Relaxed structures: Fm-3m NaCl(100) on I-4 ZnIn2Se4(100)

4 cells of NaCl(100) on 1 of ZnIn2Se4(100), with [001] along [010]; the film is strained by +4.0% and +2.8% in the plane and −1.2% along its normal. The learned potential PET-MAD placed the film on the substrate, for up to three pairs of terminations. DFT then relaxed up to 6 Å on each side of the interface, with the rest of the substrate held and the rest of the film rigid, and the same atoms of each slab alone.

The interface (28 Cl, 16 In, 28 Na, 32 Se and 8 Zn atoms), relaxed in r2SCAN+rVV10:
112
Lattice="5.7044 0 0 0 11.5475 0 0 0 56" pbc="T T F"
Se 1.536 7.035 6.749
Se 4.326 10.201 6.7
In 0.022 8.534 8.065
Zn 2.514 6.176 8.659
In 3.219 11.057 8.748
Se 1.354 4.264 9.624
Se 4.468 1.53 9.746
Se 4.177 7.357 9.897
Se 1.326 9.952 9.995
Zn 0.011 0.024 11.282
In 2.836 2.9 11.265
In 5.69 5.774 11.268
Se 4.202 10.03 12.495
Se 1.624 7.292 12.617
Se 1.229 1.518 12.769
Se 4.354 4.256 12.89
In 2.852 0 14.119
Zn 2.852 5.774 14.119
In 0 8.661 14.119
Se 1.35 4.256 15.348
Se 4.476 1.518 15.469
Se 4.081 7.292 15.621
Se 1.502 10.03 15.743
Zn 0 0 16.971
In 2.852 2.887 16.971
In 0 5.774 16.971
Se 4.202 10.03 18.2
Se 1.624 7.292 18.321
Se 1.229 1.518 18.473
Se 4.354 4.256 18.595
In 2.852 0 19.823
Zn 2.852 5.774 19.823
In 0 8.661 19.823
Se 1.35 4.256 21.052
Se 4.476 1.518 21.174
Se 4.081 7.292 21.325
Se 1.502 10.03 21.447
Zn 0 0 22.676
In 2.852 2.887 22.676
In 0 5.774 22.676
Se 4.202 10.03 23.904
Se 1.624 7.292 24.026
Se 1.228 1.504 24.172
Se 4.352 4.274 24.297
Zn 2.845 5.814 25.528
In 0.01 8.668 25.527
In 2.861 11.538 25.531
Se 1.529 4.175 26.772
Se 4.372 1.589 26.873
Se 4.105 7.309 27.06
Se 1.499 10.022 27.176
Zn 0.323 0.388 28.105
In 5.375 5.283 28.057
In 2.832 2.761 28.722
Se 1.238 1.33 30.01
Se 4.157 4.484 30.071
Cl 5.429 6.227 32.749
Cl 2.504 9.03 32.691
Na 2.459 0.344 32.784
Cl 5.269 0.324 32.798
Na 5.4 3.218 32.766
Cl 2.521 3.296 32.779
Na 2.559 6.181 32.828
Na 5.356 9.052 32.856
Cl 2.483 0.387 35.526
Na 5.337 0.393 35.539
Na 2.518 3.278 35.533
Cl 5.369 3.281 35.515
Cl 2.532 6.172 35.537
Na 5.384 6.16 35.523
Na 2.509 9.057 35.506
Cl 5.361 9.047 35.551
Na 2.51 0.393 38.286
Cl 5.362 0.393 38.286
Cl 2.51 3.279 38.286
Na 5.362 3.279 38.286
Na 2.51 6.166 38.286
Cl 5.362 6.166 38.286
Cl 2.51 9.053 38.286
Na 5.362 9.053 38.286
Cl 2.51 0.393 41.029
Na 5.362 0.393 41.029
Na 2.51 3.279 41.029
Cl 5.362 3.279 41.029
Cl 2.51 6.166 41.029
Na 5.362 6.166 41.029
Na 2.51 9.053 41.029
Cl 5.362 9.053 41.029
Na 2.51 0.393 43.772
Cl 5.362 0.393 43.772
Cl 2.51 3.279 43.772
Na 5.362 3.279 43.772
Na 2.51 6.166 43.772
Cl 5.362 6.166 43.772
Cl 2.51 9.053 43.772
Na 5.362 9.053 43.772
Cl 2.511 0.391 46.507
Na 5.376 0.4 46.537
Na 2.524 3.287 46.537
Cl 5.364 3.278 46.507
Cl 2.511 6.165 46.507
Na 5.376 6.174 46.537
Na 2.524 9.061 46.537
Cl 5.364 9.052 46.507
Na 2.515 0.394 49.212
Na 5.368 3.281 49.212
Na 2.515 6.168 49.212
Na 5.368 9.055 49.212
Cl 5.366 0.392 49.312
Cl 2.514 3.278 49.312
Cl 5.366 6.165 49.312
Cl 2.514 9.052 49.312

The strained slab of Fm-3m NaCl(100) alone (28 Cl and 28 Na atoms), relaxed in r2SCAN+rVV10:
56
Lattice="5.7044 0 0 0 11.5475 0 0 0 30.24" pbc="T T F"
Cl 5.366 0.406 6.838
Cl 2.516 3.289 6.837
Cl 5.37 6.178 6.837
Cl 2.517 9.075 6.837
Na 2.516 0.393 6.935
Na 5.372 3.289 6.938
Na 2.515 6.172 6.937
Na 5.372 9.067 6.939
Cl 2.511 0.401 9.64
Na 5.361 0.402 9.602
Na 2.515 3.289 9.608
Cl 5.365 3.289 9.642
Cl 2.515 6.177 9.639
Na 5.371 6.178 9.605
Na 2.52 9.069 9.605
Cl 5.365 9.063 9.64
Na 2.512 0.406 12.377
Cl 5.364 0.406 12.377
Cl 2.512 3.293 12.377
Na 5.364 3.293 12.377
Na 2.512 6.179 12.377
Cl 5.364 6.179 12.377
Cl 2.512 9.066 12.377
Na 5.364 9.066 12.377
Cl 2.512 0.406 15.12
Na 5.364 0.406 15.12
Na 2.512 3.293 15.12
Cl 5.364 3.293 15.12
Cl 2.512 6.179 15.12
Na 5.364 6.179 15.12
Na 2.512 9.066 15.12
Cl 5.364 9.066 15.12
Na 2.512 0.406 17.863
Cl 5.364 0.406 17.863
Cl 2.512 3.293 17.863
Na 5.364 3.293 17.863
Na 2.512 6.179 17.863
Cl 5.364 6.179 17.863
Cl 2.512 9.066 17.863
Na 5.364 9.066 17.863
Cl 2.513 0.405 20.598
Na 5.378 0.413 20.628
Na 2.526 3.3 20.628
Cl 5.365 3.291 20.598
Cl 2.513 6.178 20.598
Na 5.378 6.187 20.628
Na 2.526 9.074 20.628
Cl 5.365 9.065 20.598
Na 2.517 0.408 23.303
Na 5.369 3.295 23.303
Na 2.517 6.181 23.303
Na 5.369 9.068 23.303
Cl 5.368 0.405 23.403
Cl 2.516 3.292 23.403
Cl 5.368 6.178 23.403
Cl 2.516 9.065 23.403
